Relaxed point defects in AlGaSb2 (I-42d)

Each is one defect in a periodic cell, named by the atoms that it adds and removes. Nearby atoms may have rearranged, and its site needn't be the most stable one. Unless it was free, the lattice is the bulk crystal's, which may come from another functional.

One Sb vacancy (Al12Ga12Sb23, charge +3), relaxed in r2SCAN+rVV10:
47
Lattice="3.0706 -9.2117 -6.1138 3.0706 9.2117 -6.1138 9.2117 -3.0706 6.1138" pbc="T T T"
Al 6.161 -3.085 -9.218
Ga 9.503 -0.289 -8.857
Al 5.855 3.349 -8.876
Sb 4.558 -4.601 -7.691
Sb 7.618 -1.542 -7.606
Sb 4.586 1.45 -7.631
Ga 6.443 -5.84 -6.421
Al 9.225 -3.084 -6.11
Al 3.089 -3.028 -6.133
Ga 6.157 0.023 -6.062
Ga 12.263 -0.034 -6.074
Al 9.2 3.063 -6.075
Ga 6.118 6.107 -6.079
Sb 4.614 -1.519 -4.591
Sb 10.731 -1.529 -4.573
Sb 7.671 1.537 -4.561
Sb 4.618 4.568 -4.585
Sb 7.673 -4.588 -4.517
Sb 13.764 -4.616 -4.541
Al 9.262 -6.162 -3.081
Ga 12.225 -3.064 -3.074
Ga 6.128 -3.011 -3.071
Al 3.046 0.021 -3.109
Ga 6.172 3.086 -3.064
Ga 12.266 3.066 -3.071
Al 9.205 6.121 -3.068
Al 9.205 0.003 -3.04
Sb 10.721 -10.664 -1.574
Sb 1.593 -1.583 -1.562
Sb 4.63 1.501 -1.57
Sb 7.719 -7.633 -1.489
Sb 4.664 -4.555 -1.506
Sb 10.734 -4.593 -1.532
Sb 7.677 -1.554 -1.528
Sb 10.761 1.546 -1.538
Sb 7.682 4.59 -1.518
Al 11.977 5.849 -0.316
Ga 9.192 -3.087 -0.022
Al 6.182 0.013 -0.01
Al 12.271 -0.008 -0.013
Ga 9.222 3.054 -0.03
Sb 10.735 -7.658 1.465
Sb 7.695 -4.601 1.524
Sb 10.715 -1.554 1.484
Sb 4.607 -1.537 1.474
Sb 7.712 1.537 1.508
Ga 9.234 -0.017 2.985

One Sb vacancy (Al12Ga12Sb23, charge -3), loosely relaxed in r2SCAN+rVV10:
47
Lattice="3.0706 -9.2117 -6.1138 3.0706 9.2117 -6.1138 9.2117 -3.0706 6.1138" pbc="T T T"
Al 6.108 0.199 -12.035
Al 6.132 -3.057 -9.186
Ga 8.913 0.269 -9.169
Sb 4.89 1.592 -7.914
Sb 4.603 -4.553 -7.603
Sb 7.687 -1.544 -7.612
Al 3.222 2.996 -6.262
Al 9.224 -3.074 -6.076
Ga 6.064 -0.007 -6.149
Ga 5.816 -6.17 -5.796
Sb 7.632 -4.574 -4.57
Sb 13.759 -4.608 -4.592
Sb 10.799 -1.513 -4.586
Sb 7.616 1.542 -4.584
Sb 4.619 4.608 -4.625
Sb 4.585 -1.507 -4.525
Al 4.175 -7.389 -4.224
Al 9.196 0.01 -3.077
Al 9.154 -6.098 -3.01
Ga 6.108 -3.082 -2.978
Ga 12.317 -3.038 -2.985
Al 3.036 0.036 -2.987
Ga 6.059 3.051 -3.013
Sb 4.489 -4.754 -1.725
Sb 10.721 -10.703 -1.546
Sb 7.633 -7.681 -1.48
Sb 10.705 -4.534 -1.487
Sb 7.623 -1.48 -1.487
Sb 10.785 1.528 -1.548
Sb 7.667 4.583 -1.527
Sb 1.469 -1.469 -1.422
Sb 4.448 1.653 -1.377
Ga 3.129 -3.098 -0.083
Ga 9.275 -9.093 0.029
Al 6.082 -6.053 -0.022
Al 12.21 -6.118 0.047
Ga 9.175 -3.007 0.043
Al 6.04 0.048 0.046
Ga 9.209 3.041 0.002
Sb 10.789 -1.477 1.498
Sb 10.964 -7.85 1.632
Sb 7.674 -4.583 1.564
Sb 4.434 -1.44 1.579
Sb 7.648 1.556 1.563
Ga 9.319 -6.168 3.044
Al 6.077 -3.004 3.049
Ga 9.238 0.049 3.075

One Sb vacancy (Al12Ga12Sb23, charge +1), relaxed in r2SCAN+rVV10:
47
Lattice="3.0706 -9.2117 -6.1138 3.0706 9.2117 -6.1138 9.2117 -3.0706 6.1138" pbc="T T T"
Al 6.12 -3.068 -9.232
Ga 9.384 -0.264 -8.998
Sb 4.536 -4.597 -7.69
Sb 4.615 1.511 -7.719
Sb 7.595 -1.545 -7.614
Ga 6.393 -5.877 -6.402
Al 9.23 -3.057 -6.114
Ga 6.071 0.029 -6.103
Al 9.141 3.103 -6.148
Al 3.203 -8.739 -5.626
Sb 13.841 -4.514 -4.595
Sb 4.571 -1.534 -4.573
Sb 10.772 -1.538 -4.568
Sb 7.652 1.52 -4.601
Sb 4.613 4.592 -4.61
Sb 7.66 -4.573 -4.538
Al 3.136 -6.586 -3.49
Al 9.225 -6.17 -3.084
Al 2.993 -0.022 -3.051
Al 9.193 -0.013 -3.067
Ga 6.159 3.085 -3.094
Ga 6.051 -3.088 -3.034
Ga 12.25 -3.125 -3.023
Al 9.27 6.14 -2.991
Ga 12.312 3.151 -2.933
Sb 4.484 -4.78 -1.735
Sb 7.644 -7.66 -1.55
Sb 4.629 1.499 -1.582
Sb 10.698 -4.619 -1.512
Sb 7.641 -1.572 -1.539
Sb 10.737 1.552 -1.534
Sb 7.668 4.597 -1.528
Sb 10.8 -10.704 -1.438
Sb 1.473 -1.357 -1.31
Ga 3.034 -3.143 -0.116
Al 12.297 -0.005 -0.054
Ga 9.198 -9.176 0.01
Al 12.235 -6.15 0.025
Ga 9.181 -3.077 -0.008
Al 6.176 0.018 0.007
Ga 9.26 3.12 -0.017
Sb 4.616 -1.612 1.447
Sb 7.692 -4.624 1.528
Sb 10.735 -1.543 1.482
Sb 7.736 1.561 1.514
Sb 10.75 -7.706 1.583
Ga 9.199 -0.05 3.023

One Sb vacancy (Al12Ga12Sb23, charge -1), loosely relaxed in r2SCAN+rVV10:
47
Lattice="3.0706 -9.2117 -6.1138 3.0706 9.2117 -6.1138 9.2117 -3.0706 6.1138" pbc="T T T"
Al 6.153 -3.004 -9.177
Ga 8.716 0.434 -9.205
Al 6.466 2.687 -9.183
Sb 4.598 -4.631 -7.723
Sb 7.697 -1.513 -7.612
Sb 4.642 1.493 -7.617
Ga 5.595 -6.668 -6.211
Al 9.085 -3.21 -6.075
Ga 6.114 -0.08 -6.071
Ga 12.257 -0.05 -6.079
Al 3.117 3.095 -6.11
Al 3.603 -8.646 -6.028
Sb 7.389 -4.892 -4.706
Sb 14.067 -4.34 -4.658
Sb 4.583 -1.635 -4.599
Sb 10.705 -1.634 -4.561
Sb 7.661 1.515 -4.579
Sb 4.649 4.649 -4.577
Al 9.132 -6.167 -3.109
Ga 6.137 -3.185 -3.097
Ga 12.333 -3.11 -3.051
Al 3.092 -0.034 -3.125
Ga 6.146 3.073 -3.054
Al 9.202 -0.02 -3.04
Sb 10.728 -4.644 -1.569
Sb 4.573 1.534 -1.584
Sb 10.823 -10.673 -1.514
Sb 7.646 -7.724 -1.523
Sb 4.611 -4.65 -1.509
Sb 7.637 -1.598 -1.546
Sb 1.586 -1.464 -1.462
Sb 10.781 1.561 -1.531
Sb 7.69 4.633 -1.54
Al 12.243 -6.245 -0.04
Al 6.195 -6.135 0.041
Ga 9.23 -3.077 -0.031
Ga 3.132 -3.014 0.03
Al 6.114 0.021 -0.035
Ga 9.362 3.234 -0.017
Sb 7.716 1.644 1.418
Sb 10.735 -1.52 1.501
Sb 10.875 -7.87 1.6
Sb 7.725 -4.574 1.579
Sb 4.449 -1.306 1.616
Ga 9.16 0.079 2.967
Ga 9.314 -6.143 3.108
Al 6.123 -2.949 3.08

One Sb vacancy (Al12Ga12Sb23, charge -2, atomic moments summing to 0.5 μB), loosely relaxed in r2SCAN+rVV10:
47
Lattice="3.0706 -9.2117 -6.1138 3.0706 9.2117 -6.1138 9.2117 -3.0706 6.1138" pbc="T T T"
Al 6.111 0.176 -11.999
Al 6.134 -3.071 -9.18
Ga 8.986 0.194 -9.194
Sb 4.882 1.607 -7.939
Sb 4.603 -4.57 -7.589
Sb 7.674 -1.53 -7.621
Al 3.211 3.006 -6.274
Ga 6.072 0.013 -6.155
Al 9.235 -3.066 -6.082
Ga 5.85 -6.165 -5.774
Sb 7.643 -4.551 -4.569
Sb 13.746 -4.621 -4.578
Sb 10.791 -1.519 -4.573
Sb 7.604 1.558 -4.586
Sb 4.611 4.6 -4.628
Sb 4.592 -1.485 -4.529
Al 4.193 -7.384 -4.197
Al 9.191 0.021 -3.082
Al 9.152 6.204 -3.05
Al 9.17 -6.1 -3.014
Ga 6.119 -3.064 -2.986
Ga 12.317 -3.057 -2.97
Al 3.038 0.049 -2.986
Ga 6.054 3.063 -3.008
Sb 4.48 -4.755 -1.781
Sb 10.741 -10.708 -1.53
Sb 7.63 -7.675 -1.497
Sb 10.707 -4.549 -1.473
Sb 7.634 -1.48 -1.495
Sb 10.764 1.539 -1.544
Sb 7.665 4.585 -1.525
Sb 1.472 -1.458 -1.419
Sb 4.449 1.656 -1.366
Ga 3.108 -3.122 -0.105
Ga 9.268 -9.134 0.046
Al 6.06 -6.057 -0.041
Ga 9.179 -3.007 0.042
Al 6.054 0.046 0.036
Ga 9.196 3.039 0.009
Al 12.24 -6.125 0.067
Sb 7.653 -4.572 1.539
Sb 4.455 -1.477 1.537
Sb 10.792 -1.478 1.49
Sb 7.65 1.547 1.569
Sb 10.896 -7.797 1.653
Ga 9.266 -6.12 3.072
Ga 9.247 0.04 3.073

One Ga vacancy (Al12Ga11Sb24, charge -3), relaxed in r2SCAN+rVV10:
47
Lattice="3.0706 -9.2117 -6.1138 3.0706 9.2117 -6.1138 9.2117 -3.0706 6.1138" pbc="T T T"
Al 6.148 -0.005 -12.201
Al 6.25 -3.011 -9.099
Ga 9.155 -0.115 -9.1
Al 6.04 3.007 -9.089
Sb 4.618 -4.583 -7.622
Sb 7.521 -1.361 -7.454
Sb 4.744 1.366 -7.457
Al 9.149 -3.03 -6.214
Al 3.132 3.043 -6.211
Ga 6.139 -6.164 -6.107
Ga 12.253 0.002 -6.101
Ga 6.143 6.107 -6.113
Al 3.118 -3.006 -6.028
Al 9.15 2.998 -6.03
Sb 4.793 -1.383 -4.768
Sb 7.478 1.355 -4.789
Sb 7.655 -4.586 -4.588
Sb 10.713 -1.553 -4.597
Sb 4.609 4.585 -4.568
Sb 4.615 -7.682 -4.53
Sb 13.81 -4.593 -4.521
Al 9.141 0.087 -3.161
Al 9.2 -6.128 -3.05
Ga 6.023 -3.036 -3.121
Al 3.135 -0.092 -3.148
Ga 6.244 3 -3.147
Ga 12.278 3.063 -3.052
Ga 12.33 -2.941 -3.002
Sb 7.675 -1.556 -1.592
Sb 4.602 1.548 -1.575
Sb 10.752 -10.727 -1.522
Sb 7.648 -7.693 -1.534
Sb 4.61 -4.633 -1.525
Sb 10.781 -4.582 -1.539
Sb 1.547 -1.538 -1.53
Sb 10.722 1.537 -1.534
Sb 7.672 4.583 -1.531
Ga 9.227 -3.045 -0.03
Al 6.15 -0.004 -0.046
Ga 9.242 3.1 0.009
Sb 10.743 -7.681 1.529
Sb 7.701 -4.607 1.502
Sb 4.602 -1.528 1.514
Sb 10.773 -1.522 1.515
Sb 7.692 1.538 1.527
Al 6.148 -3.08 3.045
Ga 9.25 0.009 3.061

One Ga vacancy (Al12Ga11Sb24, charge -2, atomic moments summing to 0.5 μB), relaxed in r2SCAN+rVV10:
47
Lattice="3.0706 -9.2117 -6.1138 3.0706 9.2117 -6.1138 9.2117 -3.0706 6.1138" pbc="T T T"
Al 6.15 -0.004 -12.211
Al 6.21 -3.025 -9.114
Ga 9.17 -0.084 -9.119
Al 6.094 3.022 -9.112
Sb 4.604 -4.587 -7.622
Sb 7.522 -1.358 -7.508
Sb 4.733 1.384 -7.524
Al 9.143 -3.015 -6.163
Ga 6.148 -6.156 -6.124
Ga 12.259 0 -6.102
Al 3.134 3.029 -6.141
Ga 6.144 6.109 -6.113
Al 3.119 -3.014 -6.011
Al 9.161 3.008 -6.022
Sb 4.798 -1.367 -4.793
Sb 7.48 1.369 -4.799
Sb 4.631 -7.678 -4.56
Sb 7.643 -4.584 -4.586
Sb 13.804 -4.606 -4.553
Sb 10.721 -1.531 -4.578
Sb 4.631 4.589 -4.553
Al 9.198 -6.131 -3.051
Ga 6.026 -3.02 -3.123
Al 3.142 -0.102 -3.141
Al 9.133 0.094 -3.141
Ga 6.246 2.997 -3.126
Ga 12.317 -3 -3.013
Ga 12.281 3.062 -3.042
Sb 7.672 -1.555 -1.589
Sb 4.604 1.544 -1.58
Sb 10.753 -10.727 -1.523
Sb 7.65 -7.687 -1.528
Sb 4.626 -4.619 -1.524
Sb 10.769 -4.598 -1.527
Sb 1.551 -1.542 -1.529
Sb 10.74 1.523 -1.529
Sb 7.659 4.598 -1.528
Ga 9.223 -3.048 -0.027
Al 6.141 -0.006 -0.041
Ga 9.222 3.083 0.011
Sb 10.731 -7.686 1.535
Sb 7.707 -4.605 1.509
Sb 4.6 -1.537 1.516
Sb 10.761 -1.54 1.532
Sb 7.684 1.533 1.526
Al 6.148 -3.078 3.053
Ga 9.239 0.01 3.064

One Al vacancy (Al11Ga12Sb24, charge -3), relaxed in r2SCAN+rVV10:
47
Lattice="3.0706 -9.2117 -6.1138 3.0706 9.2117 -6.1138 9.2117 -3.0706 6.1138" pbc="T T T"
Al 6.051 -3.024 -9.245
Sb 4.611 -4.64 -7.663
Sb 7.678 -1.531 -7.688
Sb 4.611 1.523 -7.675
Al 9.224 -3.06 -6.135
Ga 6.143 -0.014 -6.14
Al 3.073 3.055 -6.112
Ga 6.052 -6.202 -6.031
Sb 4.43 -7.878 -4.792
Sb 13.997 -4.425 -4.776
Sb 7.66 -4.605 -4.606
Sb 4.602 -1.528 -4.576
Sb 10.798 -1.539 -4.589
Sb 7.661 1.534 -4.581
Sb 4.622 4.627 -4.592
Al 3.158 -6.217 -3.155
Ga 6.07 -9.123 -3.146
Al 9.203 -6.144 -3.055
Ga 12.365 -3.167 -3.131
Ga 6.138 -3.08 -3.056
Al 9.242 -0.001 -3.057
Al 2.994 -0.088 -2.978
Ga 6.126 3.08 -3.041
Sb 7.661 -7.706 -1.531
Sb 4.597 -4.62 -1.535
Sb 10.758 -4.586 -1.529
Sb 7.681 -1.545 -1.515
Sb 4.566 1.552 -1.521
Sb 10.762 1.576 -1.52
Sb 7.716 4.594 -1.528
Sb 10.92 -10.903 -1.342
Sb 1.366 -1.393 -1.323
Ga 9.275 -9.272 -0.102
Ga 3.029 -3.018 -0.092
Al 12.283 -6.177 -0.004
Al 6.167 -6.127 0.008
Ga 9.217 -3.085 0.029
Al 6.113 0.006 0.013
Ga 9.29 3.135 0.09
Sb 10.725 -7.709 1.53
Sb 4.569 -1.55 1.539
Sb 7.695 1.543 1.523
Sb 7.695 -4.608 1.593
Sb 10.728 -1.533 1.573
Ga 9.337 -6.089 3.126
Al 6.201 -2.966 3.118
Ga 9.102 -0.057 3.128

One Al vacancy (Al11Ga12Sb24, charge -2, atomic moments summing to 0.5 μB), relaxed in r2SCAN+rVV10:
47
Lattice="3.0706 -9.2117 -6.1138 3.0706 9.2117 -6.1138 9.2117 -3.0706 6.1138" pbc="T T T"
Al 6.047 -3.006 -9.253
Sb 4.627 -4.628 -7.66
Sb 7.671 -1.529 -7.692
Sb 4.612 1.515 -7.679
Al 3.072 -3.103 -6.117
Al 9.219 -3.06 -6.133
Ga 6.136 -0.017 -6.135
Al 3.08 3.064 -6.13
Ga 6.067 -6.195 -6.023
Sb 4.436 -7.872 -4.809
Sb 13.991 -4.402 -4.806
Sb 7.666 -4.606 -4.599
Sb 10.789 -1.553 -4.575
Sb 4.609 -1.54 -4.576
Sb 7.653 1.529 -4.584
Sb 4.611 4.63 -4.593
Ga 6.064 -9.12 -3.129
Al 3.163 -6.227 -3.139
Ga 12.367 -3.177 -3.123
Al 9.235 0.005 -3.053
Al 9.208 -6.146 -3.041
Ga 6.142 -3.082 -3.049
Al 3.016 -0.063 -3
Ga 6.126 3.077 -3.043
Sb 7.676 -7.723 -1.526
Sb 4.59 -4.611 -1.536
Sb 10.76 -4.586 -1.526
Sb 7.682 -1.546 -1.517
Sb 4.57 1.561 -1.519
Sb 10.75 1.581 -1.519
Sb 7.7 4.575 -1.516
Sb 10.885 -10.881 -1.404
Sb 1.377 -1.386 -1.375
Ga 3.022 -3.013 -0.053
Ga 9.277 -9.271 -0.025
Al 6.155 -6.139 0.013
Ga 9.219 -3.08 0.023
Al 6.119 0.005 0.011
Ga 9.285 3.125 0.113
Sb 4.566 -1.533 1.546
Sb 10.742 -1.528 1.548
Sb 7.69 1.531 1.537
Sb 10.745 -7.7 1.552
Sb 7.695 -4.617 1.566
Ga 9.303 -6.092 3.121
Al 6.177 -3.024 3.105
Ga 9.158 -0.051 3.12

One interstitial Sb atom (Al12Ga12Sb25, charge +1), relaxed in r2SCAN+rVV10:
49
Lattice="3.0706 -9.2117 -6.1138 3.0706 9.2117 -6.1138 9.2117 -3.0706 6.1138" pbc="T T T"
Sb 7.003 0.532 -9.758
Al 6.29 -2.933 -9.249
Al 5.992 3.132 -9.073
Ga 9.41 -0.219 -9.036
Sb 4.724 -4.443 -7.791
Sb 4.557 1.529 -7.481
Sb 7.788 -1.65 -7.442
Ga 6.356 -6.015 -6.321
Al 3.128 -3.063 -6.143
Ga 6.199 -0.018 -6.066
Ga 12.304 -0.009 -6.056
Al 9.31 -3.189 -5.957
Al 3.03 3.113 -6.014
Sb 3.962 -6.719 -5.575
Sb 13.785 -4.584 -4.598
Sb 4.645 -1.539 -4.577
Sb 7.716 1.539 -4.573
Sb 4.681 4.628 -4.592
Sb 7.684 -4.67 -4.501
Sb 10.813 -1.535 -4.519
Ga 6.156 -3.072 -3.061
Al 3.101 0.013 -3.084
Ga 6.211 3.096 -3.082
Al 9.252 -6.192 -3.016
Ga 12.308 -3.045 -2.985
Al 9.245 0.003 -3.04
Sb 10.692 -10.661 -1.626
Sb 4.644 -4.624 -1.555
Sb 1.587 -1.546 -1.561
Sb 4.703 1.525 -1.593
Sb 7.721 -7.724 -1.49
Sb 10.765 -4.6 -1.511
Sb 7.713 -1.57 -1.537
Sb 10.783 1.554 -1.515
Sb 7.714 4.604 -1.528
Ga 3.105 -3.102 -0.059
Al 6.169 -6.165 -0.015
Ga 9.235 -3.075 0.002
Al 6.213 0.007 -0.027
Ga 9.226 3.054 -0.048
Sb 4.64 -1.558 1.441
Sb 10.699 -7.587 1.54
Sb 7.694 -4.598 1.51
Sb 7.72 1.557 1.513
Sb 10.714 -1.536 1.566
Al 6.126 -3.085 2.987
Ga 9.261 0.078 3.044
Ga 9.176 -6.086 3.069
Al 9.124 -3.136 5.928

One interstitial Sb atom (Al12Ga12Sb25, charge -1), relaxed in r2SCAN+rVV10:
49
Lattice="3.0706 -9.2117 -6.1138 3.0706 9.2117 -6.1138 9.2117 -3.0706 6.1138" pbc="T T T"
Sb 7.206 0.488 -9.736
Al 6.251 -2.782 -9.352
Al 6.187 2.997 -9.188
Ga 9.507 -0.229 -8.924
Sb 4.746 -4.397 -7.862
Sb 4.559 1.579 -7.563
Sb 7.77 -1.678 -7.431
Ga 6.439 -5.907 -6.364
Al 3.144 -3.136 -6.107
Ga 6.159 0.003 -6.13
Ga 12.374 -0.004 -6.009
Al 9.333 -3.169 -5.946
Sb 4.14 -6.676 -5.597
Sb 13.699 -4.541 -4.728
Sb 4.649 -1.536 -4.582
Sb 7.681 1.546 -4.612
Sb 4.6 4.645 -4.626
Sb 7.75 -4.653 -4.477
Sb 10.812 -1.513 -4.505
Ga 6.165 -3.074 -3.067
Al 3.075 -0.018 -3.062
Al 9.209 0.017 -3.051
Ga 6.149 3.098 -3.137
Al 9.272 -6.21 -2.988
Ga 12.311 -3.07 -3.003
Ga 12.214 3.114 -3.05
Sb 10.649 -10.733 -1.595
Sb 4.639 -4.629 -1.579
Sb 4.699 1.518 -1.601
Sb 7.651 4.585 -1.56
Sb 10.794 -4.624 -1.48
Sb 7.712 -1.577 -1.526
Sb 1.515 -1.522 -1.533
Sb 10.703 1.575 -1.501
Sb 7.785 -7.722 -1.408
Al 12.294 -12.192 -0.053
Ga 3.051 -3.114 -0.097
Al 6.16 -6.15 -0.024
Ga 9.233 -3.101 0.022
Al 6.167 -0.034 -0.015
Ga 9.119 3.053 -0.009
Al 12.189 0.014 0.051
Sb 4.588 -1.598 1.437
Sb 7.652 -4.592 1.531
Sb 7.676 1.495 1.53
Sb 10.742 -7.623 1.644
Sb 10.699 -1.545 1.59
Al 6.077 -3.068 2.993
Ga 9.226 0.034 3.116

One interstitial Sb atom (Al12Ga12Sb25, charge -3), loosely relaxed in r2SCAN+rVV10:
49
Lattice="3.0706 -9.2117 -6.1138 3.0706 9.2117 -6.1138 9.2117 -3.0706 6.1138" pbc="T T T"
Sb 5.125 -0.524 -9.709
Al 6.087 -3.009 -9.339
Al 6.143 2.884 -9.24
Sb 4.637 -4.636 -7.762
Sb 7.77 -1.612 -7.707
Sb 4.546 1.658 -7.455
Al 9.328 -3.191 -6.264
Ga 6.221 -0.032 -6.251
Ga 6.211 -6.141 -6.208
Al 3.127 -3.12 -6.195
Ga 12.307 -0.079 -6.153
Al 9.249 2.991 -6.154
Ga 11.598 -4.972 -4.854
Sb 4.696 -7.733 -4.751
Sb 7.748 -4.646 -4.663
Sb 4.714 -1.588 -4.69
Sb 10.68 -1.558 -4.674
Sb 7.683 1.469 -4.628
Sb 4.691 4.597 -4.525
Ga 6.174 -9.274 -3.152
Al 9.267 -6.276 -3.163
Al 3.154 -0.073 -3.167
Ga 6.172 -3.177 -3.13
Al 9.165 -0.104 -3.142
Ga 12.35 2.891 -3.097
Ga 6.214 3.013 -3.115
Al 9.162 6.015 -3.037
Ga 11.994 -2.867 -2.834
Sb 1.635 -1.625 -1.65
Sb 7.697 -7.764 -1.58
Sb 4.624 -4.718 -1.616
Sb 7.669 -1.649 -1.557
Sb 10.712 1.41 -1.649
Sb 4.652 1.488 -1.601
Sb 10.743 -10.888 -1.506
Sb 10.647 -4.67 -1.485
Sb 7.789 4.363 -1.5
Ga 3.109 -3.172 -0.08
Al 6.158 -0.063 -0.023
Al 12.255 5.885 -0.021
Ga 9.163 -3.145 0.066
Al 12.217 0.124 0.096
Sb 11.004 3.478 0.431
Sb 10.822 -7.772 1.443
Sb 7.773 1.443 1.424
Sb 4.629 -1.638 1.477
Sb 10.728 -1.577 1.537
Sb 7.686 -4.712 1.57
Ga 9.143 -0.09 3.07

One interstitial Sb atom (Al12Ga12Sb25, charge -2, atomic moments summing to 0.5 μB), loosely relaxed in r2SCAN+rVV10:
49
Lattice="3.0706 -9.2117 -6.1138 3.0706 9.2117 -6.1138 9.2117 -3.0706 6.1138" pbc="T T T"
Sb 5.125 -0.551 -9.755
Al 6.117 -3.047 -9.295
Al 6.154 2.894 -9.248
Sb 4.631 -4.644 -7.746
Sb 7.746 -1.595 -7.669
Sb 4.544 1.644 -7.482
Ga 6.205 -6.148 -6.205
Al 9.318 -3.178 -6.22
Al 3.127 -3.112 -6.197
Ga 12.308 -0.088 -6.151
Ga 6.193 -0.023 -6.216
Al 3.023 3.21 -6.021
Ga 11.568 -5.021 -4.895
Sb 4.694 -7.749 -4.753
Sb 7.732 -4.658 -4.653
Sb 4.695 -1.586 -4.674
Sb 10.705 -1.545 -4.624
Sb 7.671 1.488 -4.627
Sb 4.723 4.614 -4.533
Al 3.145 -0.047 -3.17
Ga 6.161 -9.286 -3.143
Al 9.239 -6.286 -3.147
Ga 6.172 -3.17 -3.129
Al 9.148 -0.073 -3.119
Ga 6.215 3.023 -3.094
Al 9.169 6.023 -3.046
Ga 11.997 -2.922 -2.835
Sb 1.643 -1.635 -1.671
Sb 10.788 1.446 -1.706
Sb 7.688 -7.784 -1.573
Sb 4.633 -4.718 -1.617
Sb 7.66 -1.634 -1.554
Sb 4.646 1.498 -1.6
Sb 10.748 -10.892 -1.507
Sb 10.629 -4.684 -1.48
Sb 7.775 4.401 -1.503
Ga 3.13 -3.161 -0.091
Al 12.286 5.871 -0.056
Al 6.181 -6.222 -0.044
Al 6.142 -0.056 -0.028
Ga 9.164 -3.12 0.052
Sb 10.982 3.385 0.484
Sb 10.837 -7.782 1.42
Sb 7.746 1.434 1.449
Sb 7.687 -4.694 1.545
Sb 4.627 -1.632 1.481
Sb 10.728 -1.558 1.524
Ga 9.317 -6.281 2.943
Ga 9.153 -0.088 3.079

Sb in place of one Al atom (Al31Ga32Sb65, charge +2), relaxed in r2SCAN+rVV10:
128
Lattice="0 -12.2822 -12.2277 -12.2822 0 -12.2277 12.2822 0 -12.2277" pbc="T T T"
Sb -1.539 -10.761 -32.065
Al 3.067 -9.215 -30.556
Sb -4.62 -10.75 -29.035
Sb 1.523 -10.747 -29.031
Sb -1.515 -7.679 -29.033
Al -3.067 -12.277 -27.505
Ga 0 -9.217 -27.505
Ga 6.125 -9.219 -27.514
Al 3.068 -6.153 -27.506
Sb -7.65 -10.73 -25.985
Sb -1.53 -10.734 -25.982
Sb 4.6 -10.731 -25.984
Sb -4.602 -7.695 -25.979
Sb 1.538 -7.699 -25.984
Sb -1.53 -4.61 -25.981
Al -6.117 -12.28 -24.454
Ga -3.063 -9.216 -24.458
Ga 3.066 -9.219 -24.452
Al 0.004 -6.161 -24.452
Ga 9.161 -9.159 -24.396
Al 6.144 -6.143 -24.435
Ga 3.128 -3.126 -24.397
Sb -4.582 -10.744 -22.928
Sb 1.548 -10.749 -22.929
Sb 7.663 -10.743 -22.926
Sb -7.682 -7.666 -22.913
Sb -1.548 -7.684 -22.927
Sb 4.588 -7.683 -22.93
Sb -4.594 -4.616 -22.911
Sb 1.556 -4.631 -22.923
Sb -10.628 -10.652 -22.821
Sb -1.648 -1.626 -22.826
Ga 9.168 -12.224 -21.353
Al -6.13 -9.214 -21.399
Al 0.004 -9.214 -21.399
Al 6.128 -9.201 -21.381
Al 12.226 -9.174 -21.354
Ga -3.065 -6.156 -21.399
Ga 3.087 -6.153 -21.384
Ga 9.198 -6.13 -21.384
Al 0.059 -3.106 -21.355
Al 6.155 -3.083 -21.381
Ga 3.121 -0.058 -21.351
Sb -7.667 -10.75 -19.861
Sb -1.538 -10.762 -19.881
Sb 4.597 -10.767 -19.874
Sb -10.731 -7.66 -19.871
Sb -4.605 -7.661 -19.868
Sb 1.536 -7.663 -19.873
Sb 7.676 -7.66 -19.866
Sb -7.673 -4.622 -19.869
Sb -1.545 -4.622 -19.871
Sb 4.608 -4.623 -19.866
Sb -4.609 -1.533 -19.862
Sb 1.542 -1.519 -19.839
Ga 6.142 -12.267 -18.343
Al -3.067 -9.217 -18.348
Al 3.079 -9.203 -18.346
Al 9.2 -9.199 -18.322
Ga -6.139 -6.142 -18.342
Ga 0.016 -6.135 -18.347
Ga 6.142 -6.141 -18.34
Ga 12.27 -6.149 -18.347
Al -3.062 -3.067 -18.329
Al 3.084 -3.083 -18.322
Al 9.204 -3.081 -18.346
Ga 0.002 0.001 -18.314
Ga 6.145 -0.016 -18.342
Sb 1.516 -10.754 -16.837
Sb -4.628 -10.738 -16.82
Sb -7.661 -7.674 -16.817
Sb -1.532 -7.661 -16.829
Sb 4.621 -7.673 -16.815
Sb -10.746 -4.624 -16.83
Sb -4.617 -4.61 -16.819
Sb 1.517 -4.605 -16.805
Sb 7.662 -4.611 -16.814
Sb -7.647 -1.548 -16.821
Sb -1.52 -1.535 -16.803
Sb 4.622 -1.532 -16.808
Al 3.115 -12.233 -15.324
Ga 0.048 -9.166 -15.334
Ga 6.152 -9.196 -15.295
Al -3.065 -6.131 -15.28
Al 3.08 -6.134 -15.288
Al 9.204 -6.149 -15.288
Ga -6.119 -3.066 -15.286
Ga 0.004 -3.066 -15.277
Ga 6.132 -3.086 -15.295
Ga 12.237 -3.12 -15.335
Al 9.173 -0.052 -15.322
Al 3.069 -0.005 -15.277
Sb -1.648 -10.613 -13.856
Sb -10.627 -1.675 -13.86
Sb -4.619 -7.684 -13.777
Sb 1.533 -7.675 -13.753
Sb -7.656 -4.601 -13.777
Sb -1.534 -4.585 -13.758
Sb 4.603 -4.588 -13.752
Sb -4.596 -1.553 -13.756
Sb 7.654 -1.554 -13.757
Sb 1.533 -1.549 -13.753
Ga 3.12 -9.168 -12.272
Ga 9.168 -3.114 -12.273
Al -0.001 -6.123 -12.224
Al 6.144 -6.14 -12.234
Ga -3.061 -3.068 -12.226
Ga 3.065 -3.068 -12.23
Al 0 -0.001 -12.225
Al 6.122 -0.003 -12.227
Sb -1.553 -7.651 -10.695
Sb -4.584 -4.601 -10.702
Sb 1.551 -4.6 -10.699
Sb -7.659 -1.539 -10.699
Sb -1.545 -1.537 -10.702
Sb 4.586 -1.54 -10.701
Ga 3.07 -6.126 -9.173
Al -0.002 -3.071 -9.171
Al 6.134 -3.068 -9.172
Ga -3.064 -0.003 -9.182
Ga 3.068 0 -9.182
Sb 1.543 -1.525 -7.655
Sb -1.533 -4.62 -7.644
Sb -4.595 -1.516 -7.647
Al 3.071 -3.068 -6.121
Ga 0.003 -0.003 -6.148
Sb -1.513 -1.532 -4.61
Sb 0.009 -0.001 -0.017
